Relaxed structures from a DFT study of interstitial S inside the layer in free-standing monolayer GaS

They can include metastable forms and reference structures, such as a clean host or a free molecule. Learned potentials proposed many of the starting structures, and made any amorphous part.

A slab (Ga72S73, charge +1, net moment 1 μB), relaxed in rev-vdW-DF2:
145
Lattice="21.6599 0 0 -10.83 18.7581 0 0 0 21" pbc="T T F"
S 8.86 17.644 7.758
S -8.853 17.656 7.811
S 0.009 2.214 7.947
S 3.614 2.081 8.217
S 7.227 2.091 8.171
S 10.833 2.088 8.179
S 14.44 2.089 8.164
S 18.06 2.064 8.226
S -1.806 5.195 8.203
S 1.81 5.2 8.206
S 5.422 5.213 8.174
S 9.031 5.217 8.177
S 12.636 5.214 8.177
S 16.245 5.205 8.173
S -3.61 8.332 8.178
S -0.001 8.332 8.171
S 3.608 8.333 8.174
S 7.222 8.341 8.174
S 10.834 8.342 8.173
S 14.44 8.34 8.179
S -5.416 11.465 8.177
S -1.807 11.458 8.181
S 1.799 11.456 8.175
S 5.403 11.458 8.184
S 9.03 11.47 8.192
S 12.638 11.473 8.17
S -7.211 14.591 8.185
S -3.603 14.587 8.171
S -0.005 14.588 8.179
S 3.584 14.581 8.163
S -5.416 17.725 8.227
S -1.804 17.717 8.179
S 1.803 17.718 8.173
S 5.408 17.724 8.211
S 7.2 14.593 8.268
S 10.842 14.648 8.317
Ga 10.84 18.73 8.383
Ga 9.012 15.781 9.229
Ga -7.286 18.731 9.248
Ga 7.304 18.703 9.246
Ga 7.237 0.016 9.273
Ga 10.832 0.003 9.269
Ga 14.422 0.018 9.273
Ga -1.77 3.093 9.263
Ga 1.782 3.1 9.262
Ga 5.441 3.138 9.272
Ga 9.033 3.133 9.269
Ga 12.638 3.131 9.268
Ga 16.229 3.129 9.273
Ga -0.002 6.26 9.273
Ga 3.624 6.255 9.271
Ga 7.228 6.255 9.268
Ga 10.835 6.256 9.269
Ga 14.441 6.253 9.268
Ga 18.04 6.25 9.271
Ga -5.413 9.38 9.269
Ga -1.805 9.373 9.269
Ga 1.801 9.372 9.269
Ga 5.411 9.366 9.27
Ga 9.03 9.365 9.27
Ga 12.637 9.382 9.269
Ga -7.214 12.509 9.272
Ga -3.61 12.504 9.269
Ga -0.004 12.503 9.269
Ga 3.59 12.504 9.269
Ga 7.208 12.479 9.267
Ga 10.845 12.49 9.273
Ga -5.398 15.617 9.273
Ga -1.807 15.632 9.268
Ga 1.79 15.637 9.269
Ga 5.349 15.639 9.271
Ga -8.966 15.762 9.254
S 10.584 18.081 10.5
Ga 7.237 0.016 11.727
Ga 10.832 0.003 11.73
Ga 14.422 0.018 11.727
Ga -1.77 3.093 11.737
Ga 1.782 3.1 11.739
Ga 5.441 3.138 11.727
Ga 9.033 3.133 11.731
Ga 12.638 3.131 11.731
Ga 16.229 3.129 11.727
Ga -0.002 6.26 11.727
Ga 3.624 6.255 11.728
Ga 7.228 6.255 11.731
Ga 10.835 6.256 11.73
Ga 14.441 6.253 11.731
Ga 18.04 6.25 11.728
Ga -5.413 9.38 11.73
Ga -1.805 9.373 11.731
Ga 1.801 9.372 11.731
Ga 5.411 9.366 11.729
Ga 9.03 9.365 11.73
Ga 12.637 9.382 11.731
Ga -7.214 12.509 11.728
Ga -3.61 12.504 11.731
Ga -0.004 12.503 11.73
Ga 3.59 12.504 11.73
Ga 7.208 12.479 11.733
Ga 10.845 12.49 11.727
Ga -5.398 15.617 11.727
Ga -1.807 15.632 11.732
Ga 1.79 15.637 11.73
Ga 5.349 15.639 11.729
Ga -8.967 15.762 11.745
Ga 9.012 15.782 11.77
Ga -7.286 18.731 11.752
Ga 7.304 18.703 11.755
Ga 10.84 18.73 12.617
S 7.2 14.594 12.731
S 10.842 14.648 12.683
S 3.614 2.081 12.783
S 7.227 2.091 12.829
S 10.833 2.088 12.821
S 14.44 2.089 12.835
S 18.06 2.064 12.774
S -1.806 5.195 12.797
S 1.81 5.2 12.793
S 5.422 5.213 12.826
S 9.031 5.217 12.823
S 12.636 5.214 12.822
S 16.245 5.205 12.827
S -3.61 8.332 12.821
S -0.001 8.332 12.829
S 3.608 8.333 12.826
S 7.222 8.341 12.826
S 10.834 8.342 12.826
S 14.44 8.341 12.82
S -5.416 11.465 12.823
S -1.807 11.458 12.819
S 1.799 11.456 12.824
S 5.403 11.458 12.815
S 9.03 11.47 12.807
S 12.638 11.473 12.829
S -7.211 14.591 12.815
S -3.603 14.587 12.829
S -0.005 14.588 12.821
S 3.584 14.581 12.837
S -5.416 17.725 12.773
S -1.804 17.717 12.82
S 1.803 17.718 12.826
S 5.408 17.724 12.789
S 0.009 2.214 13.054
S 8.86 17.644 13.242
S -8.853 17.656 13.189

A slab (Ga72S73), relaxed in rev-vdW-DF2:
145
Lattice="21.6599 0 0 -10.83 18.7581 0 0 0 21" pbc="T T F"
S -8.873 17.623 7.764
S -0.029 2.244 7.868
S 8.868 17.655 7.872
S 3.575 2.047 8.249
S 7.207 2.075 8.171
S 10.819 2.081 8.181
S 14.428 2.088 8.17
S 18.042 2.084 8.218
S -1.818 5.203 8.212
S 1.801 5.192 8.204
S 5.406 5.196 8.169
S 9.016 5.207 8.18
S 12.623 5.213 8.179
S 16.231 5.212 8.169
S -3.613 8.334 8.174
S -0.001 8.333 8.167
S 3.608 8.329 8.178
S 7.216 8.335 8.183
S 10.824 8.34 8.18
S 14.433 8.341 8.181
S -5.414 11.46 8.18
S -1.8 11.454 8.179
S 1.81 11.457 8.18
S 5.419 11.465 8.179
S 9.029 11.472 8.171
S 12.632 11.473 8.173
S -7.203 14.581 8.184
S -3.593 14.575 8.171
S 0.008 14.584 8.179
S 3.611 14.586 8.17
S 7.232 14.598 8.209
S -5.401 17.697 8.181
S -1.804 17.71 8.179
S 1.803 17.713 8.175
S 5.411 17.724 8.215
S 10.841 14.632 8.25
Ga 21.651 0.001 8.386
Ga -8.986 15.742 9.25
Ga -7.298 18.663 9.249
Ga 14.421 0.011 9.274
Ga -1.764 3.09 9.253
Ga 1.723 3.069 9.258
Ga 5.411 3.117 9.274
Ga 9.008 3.12 9.269
Ga 12.622 3.128 9.269
Ga 16.215 3.139 9.272
Ga 3.612 6.242 9.271
Ga 7.207 6.244 9.268
Ga 0.002 6.26 9.271
Ga 10.818 6.255 9.27
Ga 14.428 6.256 9.268
Ga 18.028 6.257 9.272
Ga -5.416 9.379 9.27
Ga -1.803 9.37 9.268
Ga 1.803 9.371 9.268
Ga 5.41 9.378 9.27
Ga 9.022 9.387 9.269
Ga 12.628 9.39 9.269
Ga -7.219 12.508 9.272
Ga -3.605 12.499 9.269
Ga 0.003 12.5 9.269
Ga 3.612 12.505 9.269
Ga 7.226 12.502 9.274
Ga 10.832 12.508 9.276
Ga -5.394 15.617 9.269
Ga -1.801 15.624 9.269
Ga 1.809 15.629 9.269
Ga 5.405 15.621 9.275
Ga 9.03 15.725 9.262
Ga -3.616 18.749 9.271
Ga 7.268 18.735 9.255
Ga -0.005 18.752 9.27
S -10.282 18.445 10.499
Ga 14.421 0.01 11.726
Ga -1.765 3.089 11.743
Ga 1.723 3.069 11.738
Ga 5.411 3.117 11.724
Ga 9.008 3.12 11.73
Ga 12.622 3.128 11.73
Ga 16.216 3.139 11.726
Ga 3.613 6.242 11.726
Ga 7.207 6.244 11.73
Ga 0.002 6.26 11.723
Ga 10.818 6.255 11.729
Ga 14.428 6.256 11.73
Ga 18.028 6.257 11.724
Ga -5.415 9.379 11.729
Ga -1.803 9.37 11.729
Ga 1.803 9.371 11.729
Ga 5.41 9.378 11.73
Ga 9.022 9.387 11.731
Ga 12.628 9.39 11.731
Ga -7.219 12.508 11.729
Ga -3.605 12.499 11.73
Ga 0.003 12.499 11.729
Ga 3.612 12.505 11.731
Ga 7.226 12.502 11.728
Ga 10.832 12.508 11.726
Ga -5.394 15.617 11.73
Ga -1.801 15.624 11.73
Ga 1.809 15.628 11.731
Ga 5.405 15.621 11.727
Ga 9.03 15.724 11.742
Ga -3.616 18.749 11.728
Ga 7.268 18.735 11.745
Ga -0.004 18.752 11.729
Ga -8.985 15.742 11.752
Ga -7.298 18.663 11.751
Ga 21.651 0.001 12.613
S 3.575 2.047 12.749
S 7.206 2.075 12.827
S 10.819 2.081 12.818
S 14.428 2.088 12.829
S 18.042 2.084 12.78
S -1.818 5.204 12.782
S 1.8 5.192 12.791
S 5.406 5.196 12.829
S 9.016 5.207 12.819
S 12.623 5.212 12.82
S 16.232 5.212 12.829
S -3.612 8.333 12.823
S -0.001 8.333 12.829
S 3.607 8.328 12.82
S 7.216 8.334 12.817
S 10.824 8.34 12.82
S 14.433 8.34 12.818
S -5.414 11.459 12.82
S -1.8 11.453 12.819
S 1.809 11.457 12.819
S 5.418 11.464 12.821
S 9.029 11.471 12.831
S 12.632 11.473 12.828
S -7.201 14.58 12.818
S -3.593 14.575 12.829
S 0.007 14.584 12.82
S 3.61 14.586 12.831
S 7.231 14.597 12.794
S 10.841 14.631 12.752
S -5.401 17.698 12.818
S -1.805 17.71 12.82
S 1.803 17.713 12.825
S 5.411 17.725 12.786
S -0.029 2.245 13.129
S 8.869 17.655 13.129
S -8.873 17.623 13.236

A slab (Ga72S73, charge -1, net moment 1 μB), relaxed in rev-vdW-DF2:
145
Lattice="21.6599 0 0 -10.83 18.7581 0 0 0 21" pbc="T T F"
S -8.906 17.648 7.789
S -0.018 2.2 7.868
S 8.915 17.674 7.862
S 14.438 2.092 8.046
S 12.627 5.216 8.048
S 16.238 5.209 8.047
S -3.607 8.335 8.042
S -5.409 11.463 8.043
S 5.42 11.467 8.05
S 12.629 11.479 8.049
S -3.597 14.582 8.05
S -1.802 17.712 8.044
S 1.807 17.715 8.041
S 7.203 2.082 8.051
S 10.822 2.086 8.05
S 18.055 2.082 8.121
S -1.812 5.198 8.111
S 1.802 5.189 8.108
S 5.406 5.194 8.056
S 9.017 5.211 8.052
S 0.003 8.328 8.055
S 3.609 8.33 8.051
S 7.219 8.337 8.057
S 10.826 8.344 8.051
S 14.435 8.343 8.05
S -1.798 11.456 8.051
S 1.812 11.458 8.054
S 9.035 11.479 8.053
S -7.208 14.589 8.085
S 0.009 14.587 8.051
S 3.618 14.592 8.052
S 7.237 14.603 8.103
S -5.409 17.707 8.088
S 5.423 17.729 8.107
S 3.573 2.048 8.16
S 10.843 14.64 8.158
Ga -10.826 18.755 8.573
Ga 9.008 3.122 9.141
Ga 12.63 3.129 9.138
Ga 7.207 6.246 9.145
Ga 10.822 6.258 9.14
Ga 14.435 6.257 9.139
Ga -5.411 9.383 9.135
Ga -1.802 9.371 9.143
Ga 1.806 9.372 9.146
Ga 5.411 9.382 9.142
Ga 9.025 9.394 9.143
Ga 12.631 9.397 9.14
Ga -3.605 12.503 9.141
Ga 0.006 12.502 9.141
Ga 3.617 12.508 9.144
Ga -1.8 15.629 9.141
Ga 1.813 15.633 9.141
Ga -0.001 18.753 9.135
Ga 14.425 0.012 9.151
Ga -1.765 3.092 9.193
Ga 1.734 3.079 9.205
Ga 5.404 3.114 9.171
Ga 16.231 3.135 9.161
Ga 3.615 6.248 9.16
Ga 0.002 6.254 9.177
Ga 18.032 6.26 9.153
Ga -7.215 12.505 9.15
Ga 7.227 12.505 9.156
Ga 10.836 12.521 9.169
Ga -5.398 15.621 9.169
Ga 5.415 15.63 9.172
Ga -8.987 15.732 9.197
Ga 9.03 15.718 9.201
Ga -7.289 18.675 9.198
Ga 7.271 18.739 9.19
Ga -3.607 18.755 9.152
S -10.356 18.476 10.701
Ga 14.409 0.007 11.602
Ga 5.395 3.107 11.623
Ga 9.007 3.123 11.602
Ga 12.629 3.131 11.599
Ga 16.236 3.132 11.615
Ga 7.208 6.245 11.605
Ga 0.001 6.258 11.631
Ga 3.615 6.26 11.613
Ga 10.821 6.258 11.599
Ga 14.433 6.256 11.599
Ga 18.028 6.276 11.604
Ga -5.409 9.384 11.594
Ga -1.803 9.375 11.604
Ga 1.807 9.375 11.607
Ga 5.409 9.383 11.601
Ga 9.026 9.394 11.604
Ga 12.629 9.397 11.601
Ga -7.202 12.496 11.603
Ga -3.602 12.5 11.602
Ga 0.006 12.503 11.6
Ga 3.615 12.507 11.605
Ga 7.216 12.499 11.61
Ga 10.837 12.532 11.621
Ga -5.393 15.619 11.629
Ga -1.796 15.628 11.602
Ga 1.81 15.633 11.602
Ga 5.411 15.629 11.626
Ga -3.593 18.747 11.605
Ga -0.001 18.75 11.594
Ga -1.74 3.109 11.673
Ga 1.701 3.081 11.675
Ga 9.012 15.745 11.671
Ga -8.97 15.763 11.681
Ga -7.308 18.644 11.682
Ga 7.269 18.71 11.67
S 3.575 2.049 12.667
S 7.217 2.078 12.704
S 10.823 2.084 12.681
S 14.425 2.092 12.701
S 18.045 2.087 12.685
S 1.824 5.236 12.694
S 5.412 5.203 12.708
S 9.022 5.211 12.691
S 12.625 5.217 12.689
S 16.23 5.22 12.701
S -1.843 5.252 12.685
S 3.615 8.346 12.702
S 7.219 8.338 12.685
S 10.828 8.34 12.69
S 14.437 8.344 12.681
S -3.617 8.352 12.7
S 0.001 8.351 12.709
S -5.399 11.448 12.695
S -1.796 11.458 12.69
S 1.809 11.462 12.691
S 5.41 11.455 12.7
S 9.03 11.47 12.706
S 12.639 11.469 12.703
S -7.174 14.537 12.701
S -3.577 14.571 12.704
S 0.01 14.585 12.689
S 3.599 14.583 12.706
S 7.207 14.561 12.69
S 10.843 14.637 12.664
S -5.347 17.702 12.701
S -1.783 17.711 12.695
S 1.789 17.715 12.698
S 5.361 17.728 12.68
Ga -10.808 18.744 12.981
S -0.03 2.41 13.079
S 8.726 17.578 13.079
S -8.662 17.505 13.211

A slab (Ga72S73, charge -2), relaxed in rev-vdW-DF2:
145
Lattice="21.6599 0 0 -10.83 18.7581 0 0 0 21" pbc="T T F"
S 8.773 17.57 7.758
S 0.043 2.188 8.009
S -8.914 17.701 8.011
S 14.454 2.078 8.148
S 5.387 11.441 8.136
S 9.027 11.479 8.148
S 1.77 17.703 8.137
S 18.086 2.025 8.25
S 7.23 2.086 8.189
S 10.84 2.087 8.155
S -1.788 5.182 8.226
S 1.814 5.192 8.184
S 5.423 5.218 8.188
S 9.036 5.217 8.165
S 12.65 5.214 8.158
S 16.265 5.192 8.165
S -3.61 8.324 8.17
S -0.008 8.315 8.184
S 3.601 8.319 8.17
S 7.228 8.344 8.155
S 10.841 8.348 8.158
S 14.446 8.341 8.17
S 1.78 11.443 8.158
S -5.426 11.47 8.171
S -1.823 11.454 8.165
S 12.629 11.49 8.166
S -7.236 14.619 8.228
S -3.635 14.595 8.186
S -0.031 14.579 8.159
S 3.566 14.564 8.15
S 7.159 14.551 8.151
S 10.797 14.65 8.25
S -5.431 17.735 8.189
S -1.826 17.718 8.173
S 5.351 17.683 8.151
S 3.626 2.094 8.295
Ga 10.691 18.678 8.549
Ga 12.66 3.119 9.242
Ga 10.846 6.262 9.246
Ga 5.406 9.373 9.241
Ga 9.031 9.404 9.242
Ga 3.591 12.488 9.241
Ga 7.191 12.494 9.238
Ga 1.78 15.624 9.242
Ga 3.586 18.739 9.238
Ga -0.011 18.753 9.242
Ga -1.734 3.052 9.31
Ga 5.447 3.145 9.312
Ga 9.04 3.127 9.258
Ga 16.27 3.096 9.268
Ga -3.594 6.233 9.275
Ga 0.036 6.219 9.291
Ga 3.587 6.231 9.276
Ga 14.465 6.244 9.251
Ga 7.228 6.265 9.257
Ga -5.407 9.384 9.259
Ga -1.809 9.367 9.262
Ga 1.796 9.362 9.259
Ga 12.64 9.405 9.251
Ga -7.229 12.529 9.276
Ga -3.623 12.509 9.262
Ga -0.018 12.496 9.251
Ga 10.816 12.542 9.268
Ga -1.825 15.632 9.26
Ga 5.377 15.61 9.257
Ga -9.054 15.731 9.311
Ga -5.427 15.683 9.294
Ga 8.93 15.716 9.297
Ga 7.245 18.632 9.297
Ga -3.643 18.748 9.278
Ga 3.525 0.03 9.416
Ga 1.788 3.05 9.406
S 10.095 18.338 10.65
Ga 1.109 0.638 11.364
Ga 9.06 3.134 11.716
Ga 12.672 3.121 11.702
Ga 16.293 3.089 11.719
Ga -3.585 6.233 11.73
Ga 14.47 6.244 11.712
Ga 3.623 6.287 11.74
Ga 7.244 6.28 11.715
Ga 10.853 6.266 11.705
Ga -5.405 9.385 11.718
Ga -1.809 9.376 11.719
Ga 1.801 9.376 11.719
Ga 5.417 9.39 11.696
Ga 9.039 9.414 11.702
Ga 12.643 9.409 11.712
Ga -7.224 12.536 11.731
Ga -3.614 12.502 11.72
Ga -0.012 12.498 11.71
Ga 3.595 12.493 11.703
Ga 7.185 12.494 11.691
Ga 10.822 12.566 11.72
Ga -1.809 15.629 11.72
Ga 1.787 15.625 11.703
Ga 5.386 15.615 11.725
Ga 3.583 18.733 11.691
Ga -3.572 18.751 11.742
Ga 0.011 18.754 11.697
Ga -1.66 3.029 11.776
Ga 5.478 3.163 11.761
Ga 0.028 6.251 11.758
Ga -5.401 15.656 11.761
Ga -9.035 15.805 11.778
Ga 8.923 15.779 11.811
Ga 7.295 18.596 11.811
Ga 1.832 3.257 11.861
Ga -7.087 18.713 11.868
S 18.093 2.034 12.756
S 3.705 2.139 12.843
S 7.286 2.094 12.831
S 10.865 2.086 12.793
S 14.455 2.069 12.793
S -1.792 5.198 12.803
S 9.054 5.227 12.799
S 12.653 5.213 12.792
S 16.26 5.193 12.81
S 5.456 5.263 12.83
S -3.61 8.334 12.813
S 14.444 8.339 12.795
S -0.008 8.359 12.82
S 3.63 8.376 12.811
S 7.239 8.366 12.793
S 10.841 8.351 12.792
S 5.391 11.443 12.797
S -5.417 11.464 12.814
S -1.812 11.458 12.81
S 1.789 11.459 12.801
S 9.019 11.484 12.793
S 12.627 11.485 12.811
S 7.137 14.503 12.804
S -7.224 14.606 12.806
S -3.593 14.57 12.822
S -0.011 14.577 12.802
S 3.563 14.562 12.796
S 10.807 14.653 12.757
S -1.759 17.713 12.812
S 1.776 17.705 12.798
S 5.298 17.687 12.805
S 1.858 5.372 12.944
S 0.103 2.224 13.022
S -8.852 17.736 13.024
S -5.244 17.678 12.951
S 8.669 17.511 13.242
